Relaxed structures from a DFT study of cyclo[C(CCH3)CHCH(O)CHCH] adsorbed on Ru(10-11)

They can include metastable forms and reference structures, such as a clean host or a free molecule. Learned potentials proposed many of the starting structures, and made any amorphous part.

A slab (C7H7ORu56), relaxed in rev-vdW-DF2 with the first 28 atoms held:
71
Lattice="9.7555 0 0 -4.8777 9.4871 0 0 0 22.5" pbc="T T F"
Ru 3.493 0 6
Ru 8.371 1.355 6
Ru 3.493 2.711 6
Ru -1.385 4.066 6
Ru 3.493 5.421 6
Ru -1.385 6.777 6
Ru 3.493 8.132 6
Ru 0.866 0 6.343
Ru 5.743 1.355 6.343
Ru 0.866 2.711 6.343
Ru 5.744 4.066 6.343
Ru 0.866 5.421 6.343
Ru 5.744 6.777 6.343
Ru 0.866 8.132 6.343
Ru 7.241 0 8.058
Ru 2.363 1.355 8.058
Ru 7.241 2.711 8.058
Ru 2.363 4.066 8.058
Ru -2.515 5.421 8.058
Ru 2.363 6.777 8.058
Ru -2.515 8.132 8.058
Ru 4.614 0 8.401
Ru -0.264 1.355 8.401
Ru 4.614 2.711 8.401
Ru -0.264 4.066 8.401
Ru 4.614 5.421 8.401
Ru -0.264 6.777 8.401
Ru 4.614 8.132 8.401
Ru 6.093 4.074 10.149
Ru 6.104 6.797 10.131
Ru -3.647 9.484 10.124
Ru 6.119 1.367 10.172
Ru 1.22 2.711 10.15
Ru 1.224 5.43 10.156
Ru 1.252 8.139 10.184
Ru 8.35 0.026 10.451
Ru 3.494 1.345 10.491
Ru 8.346 2.725 10.485
Ru 3.467 4.078 10.487
Ru -1.393 5.435 10.492
Ru 3.469 6.772 10.465
Ru -1.362 8.134 10.48
Ru 0.157 1.359 12.116
Ru 5.004 2.737 12.143
Ru 0.137 4.044 12.14
Ru 5.032 5.45 12.129
Ru 5.006 8.132 12.093
Ru 5.006 0.025 12.188
Ru 0.121 6.763 12.173
Ru 2.352 2.701 12.42
Ru 7.219 4.068 12.42
Ru 2.383 5.376 12.425
Ru 2.324 0.064 12.484
Ru 7.251 1.425 12.485
Ru -2.549 6.735 12.496
Ru 2.47 8.047 12.553
C -2.008 8.148 13.928
O 7.581 0.095 14.017
C -0.545 8.199 14.084
C 0.32 7.025 14.279
C 0.227 9.419 14.319
C 1.684 7.532 14.512
H 4.6 0.795 14.763
H -0.075 6.135 14.781
C 1.61 9.029 14.815
H -3.894 8.216 15.038
H 2.391 6.934 15.098
C -2.811 8.183 15.221
H -2.588 7.289 15.833
H -2.532 9.068 15.823
H 1.789 9.324 15.869

A slab (C7H7ORu56), relaxed in rev-vdW-DF2 with the first 28 atoms held:
71
Lattice="9.7555 0 0 -4.8777 9.4871 0 0 0 22.5" pbc="T T F"
Ru 3.493 0 6
Ru 8.371 1.355 6
Ru 3.493 2.711 6
Ru -1.385 4.066 6
Ru 3.493 5.421 6
Ru -1.385 6.777 6
Ru 3.493 8.132 6
Ru 0.866 0 6.343
Ru 5.743 1.355 6.343
Ru 0.866 2.711 6.343
Ru 5.744 4.066 6.343
Ru 0.866 5.421 6.343
Ru 5.744 6.777 6.343
Ru 0.866 8.132 6.343
Ru 7.241 0 8.058
Ru 2.363 1.355 8.058
Ru 7.241 2.711 8.058
Ru 2.363 4.066 8.058
Ru -2.515 5.421 8.058
Ru 2.363 6.777 8.058
Ru -2.515 8.132 8.058
Ru 4.614 0 8.401
Ru -0.264 1.355 8.401
Ru 4.614 2.711 8.401
Ru -0.264 4.066 8.401
Ru 4.614 5.421 8.401
Ru -0.264 6.777 8.401
Ru 4.614 8.132 8.401
Ru 1.248 0.009 10.145
Ru 6.103 1.367 10.125
Ru 6.093 4.059 10.133
Ru 6.097 6.769 10.149
Ru 1.233 2.739 10.152
Ru 1.207 5.424 10.154
Ru 1.218 8.143 10.152
Ru 8.368 0 10.468
Ru 3.489 1.376 10.468
Ru 8.346 2.705 10.494
Ru 3.462 4.077 10.493
Ru -1.411 5.42 10.514
Ru 3.459 6.776 10.48
Ru -1.406 8.131 10.479
Ru 4.994 0.021 12.132
Ru 0.156 1.411 12.138
Ru 5.043 2.703 12.134
Ru 5.035 5.392 12.147
Ru 0.131 6.803 12.143
Ru 5.02 8.128 12.137
Ru 0.109 4.086 12.184
Ru 2.401 2.758 12.447
Ru 2.358 5.441 12.42
Ru -2.517 6.753 12.423
Ru 2.336 8.11 12.43
Ru 7.215 4.067 12.535
Ru -2.507 9.44 12.489
Ru 7.244 1.308 12.551
C -3.939 8.816 13.93
O -1.018 3.882 13.956
C -0.032 0.427 14.111
C 0.35 1.826 14.236
C 8.246 0.354 14.335
C 7.743 1.683 14.593
H 1.351 2.064 14.632
C -0.84 2.653 14.706
H -2.888 7.111 14.829
H 2.907 8.932 14.752
C -3.562 7.947 15.109
H 6.854 1.857 15.204
H 5.3 7.494 15.576
H -0.702 2.983 15.756
H -3.034 8.541 15.877

A slab (C7H7ORu56), relaxed in rev-vdW-DF2 with the first 28 atoms held:
71
Lattice="9.7555 0 0 -4.8777 9.4871 0 0 0 22.5" pbc="T T F"
Ru 3.493 0 6
Ru 8.371 1.355 6
Ru 3.493 2.711 6
Ru -1.385 4.066 6
Ru 3.493 5.421 6
Ru -1.385 6.777 6
Ru 3.493 8.132 6
Ru 0.866 0 6.343
Ru 5.743 1.355 6.343
Ru 0.866 2.711 6.343
Ru 5.744 4.066 6.343
Ru 0.866 5.421 6.343
Ru 5.744 6.777 6.343
Ru 0.866 8.132 6.343
Ru 7.241 0 8.058
Ru 2.363 1.355 8.058
Ru 7.241 2.711 8.058
Ru 2.363 4.066 8.058
Ru -2.515 5.421 8.058
Ru 2.363 6.777 8.058
Ru -2.515 8.132 8.058
Ru 4.614 0 8.401
Ru -0.264 1.355 8.401
Ru 4.614 2.711 8.401
Ru -0.264 4.066 8.401
Ru 4.614 5.421 8.401
Ru -0.264 6.777 8.401
Ru 4.614 8.132 8.401
Ru 1.245 0.017 10.149
Ru 6.099 1.358 10.146
Ru 6.107 4.072 10.139
Ru 1.218 2.717 10.151
Ru 1.226 5.435 10.159
Ru 6.11 6.782 10.163
Ru 1.237 8.136 10.15
Ru 3.481 1.379 10.469
Ru 8.347 2.726 10.491
Ru 3.479 4.092 10.504
Ru -1.414 5.419 10.467
Ru 3.508 6.776 10.488
Ru -1.407 8.155 10.462
Ru 3.492 9.481 10.49
Ru 5.033 0.021 12.118
Ru 0.151 1.373 12.141
Ru 5.012 2.695 12.132
Ru 0.141 4.081 12.133
Ru 0.108 6.777 12.104
Ru 4.976 8.168 12.138
Ru 4.977 5.392 12.191
Ru 7.233 1.356 12.415
Ru 2.345 2.723 12.422
Ru 7.257 4.03 12.417
Ru 2.395 0.06 12.517
Ru 2.333 5.381 12.496
Ru 2.344 8.196 12.489
Ru -2.48 6.748 12.552
O 2.736 6.803 13.969
C -2.239 8.248 14.093
C 4.893 5.601 14.339
C 4.915 7.994 14.253
C -3.454 7.508 14.389
C 6.284 6.061 14.495
C 4.02 6.818 14.641
H -0.142 8.543 14.601
H 4.699 8.962 14.72
H 4.611 4.663 14.83
H -2.689 5.474 14.982
C -1.098 8.255 15.073
H -0.961 7.265 15.547
H 3.758 6.855 15.722
H -1.304 8.984 15.876

A slab (C7H7ORu56), relaxed in rev-vdW-DF2 with the first 28 atoms held:
71
Lattice="9.7555 0 0 -4.8777 9.4871 0 0 0 22.5" pbc="T T F"
Ru 3.493 0 6
Ru 8.371 1.355 6
Ru 3.493 2.711 6
Ru -1.385 4.066 6
Ru 3.493 5.421 6
Ru -1.385 6.777 6
Ru 3.493 8.132 6
Ru 0.866 0 6.343
Ru 5.743 1.355 6.343
Ru 0.866 2.711 6.343
Ru 5.744 4.066 6.343
Ru 0.866 5.421 6.343
Ru 5.744 6.777 6.343
Ru 0.866 8.132 6.343
Ru 7.241 0 8.058
Ru 2.363 1.355 8.058
Ru 7.241 2.711 8.058
Ru 2.363 4.066 8.058
Ru -2.515 5.421 8.058
Ru 2.363 6.777 8.058
Ru -2.515 8.132 8.058
Ru 4.614 0 8.401
Ru -0.264 1.355 8.401
Ru 4.614 2.711 8.401
Ru -0.264 4.066 8.401
Ru 4.614 5.421 8.401
Ru -0.264 6.777 8.401
Ru 4.614 8.132 8.401
Ru 6.11 1.35 10.131
Ru 6.092 4.069 10.149
Ru 1.22 5.433 10.147
Ru 1.225 8.147 10.125
Ru 1.233 0 10.16
Ru 1.22 2.709 10.16
Ru 6.121 6.771 10.181
Ru 3.476 1.375 10.448
Ru 8.381 0 10.483
Ru 8.359 2.702 10.493
Ru 3.469 4.069 10.486
Ru -1.404 5.415 10.481
Ru 3.496 6.795 10.49
Ru -1.431 8.118 10.491
Ru 4.985 0.011 12.107
Ru 5.012 2.691 12.124
Ru 0.125 4.099 12.141
Ru 5.02 5.401 12.142
Ru 0.16 6.789 12.127
Ru 0.141 1.355 12.19
Ru 5.001 8.09 12.184
Ru 2.375 2.769 12.42
Ru 7.219 4.05 12.418
Ru 2.345 5.431 12.416
Ru 2.441 0.056 12.469
Ru 7.224 1.431 12.497
Ru 2.312 8.102 12.483
Ru -2.442 6.772 12.56
C 7.78 0.037 13.921
C 4.352 9.301 14.083
C 0.536 0.822 14.282
C 4.917 7.986 14.324
C 1.808 0.076 14.491
O -2.58 7.1 14.452
H 4.272 7.176 14.681
H 0.317 1.757 14.812
C -3.446 8.124 14.904
H 5.899 0.183 15.034
H 2.584 0.563 15.096
C 6.978 0.073 15.215
H 7.313 0.915 15.849
H 2.261 8.631 15.793
H -3.469 8.042 16.014

A slab (C7H7ORu56), relaxed in rev-vdW-DF2 with the first 28 atoms held:
71
Lattice="9.7555 0 0 -4.8777 9.4871 0 0 0 22.5" pbc="T T F"
Ru 3.493 0 6
Ru 8.371 1.355 6
Ru 3.493 2.711 6
Ru -1.385 4.066 6
Ru 3.493 5.421 6
Ru -1.385 6.777 6
Ru 3.493 8.132 6
Ru 0.866 0 6.343
Ru 5.743 1.355 6.343
Ru 0.866 2.711 6.343
Ru 5.744 4.066 6.343
Ru 0.866 5.421 6.343
Ru 5.744 6.777 6.343
Ru 0.866 8.132 6.343
Ru 7.241 0 8.058
Ru 2.363 1.355 8.058
Ru 7.241 2.711 8.058
Ru 2.363 4.066 8.058
Ru -2.515 5.421 8.058
Ru 2.363 6.777 8.058
Ru -2.515 8.132 8.058
Ru 4.614 0 8.401
Ru -0.264 1.355 8.401
Ru 4.614 2.711 8.401
Ru -0.264 4.066 8.401
Ru 4.614 5.421 8.401
Ru -0.264 6.777 8.401
Ru 4.614 8.132 8.401
Ru 6.097 4.078 10.146
Ru 6.092 6.785 10.147
Ru 1.242 8.128 10.135
Ru 1.23 0.017 10.152
Ru 6.108 1.382 10.17
Ru 1.219 2.709 10.153
Ru 1.214 5.417 10.151
Ru 8.35 0.025 10.468
Ru 3.477 1.365 10.459
Ru 8.344 2.708 10.512
Ru 3.466 4.09 10.487
Ru -1.408 5.417 10.486
Ru 3.462 6.789 10.49
Ru -1.379 8.127 10.474
Ru 4.987 0.005 12.112
Ru 4.962 2.753 12.11
Ru 5.006 5.452 12.139
Ru 5.006 8.15 12.133
Ru 0.158 1.354 12.157
Ru 0.17 4.024 12.154
Ru 0.111 6.789 12.2
Ru 7.243 4.116 12.417
Ru 2.355 5.399 12.42
Ru -2.547 6.784 12.409
Ru -2.532 9.452 12.435
Ru 2.378 8.079 12.47
Ru 7.204 1.439 12.574
Ru 2.375 2.688 12.567
O 4.104 2.606 13.948
C 1.027 7.414 13.958
C 4.453 0.136 14.18
C 0.82 8.848 14.2
C 6.821 0.291 14.512
H -1.344 9.123 14.542
C 6.295 1.623 14.593
C 4.759 1.548 14.676
H 1.894 5.549 14.74
H 2.862 9.438 14.993
C 1.475 6.52 15.09
H 6.802 2.401 15.17
H 4.433 1.673 15.731
H 0.616 6.259 15.734
H 2.241 7.008 15.717
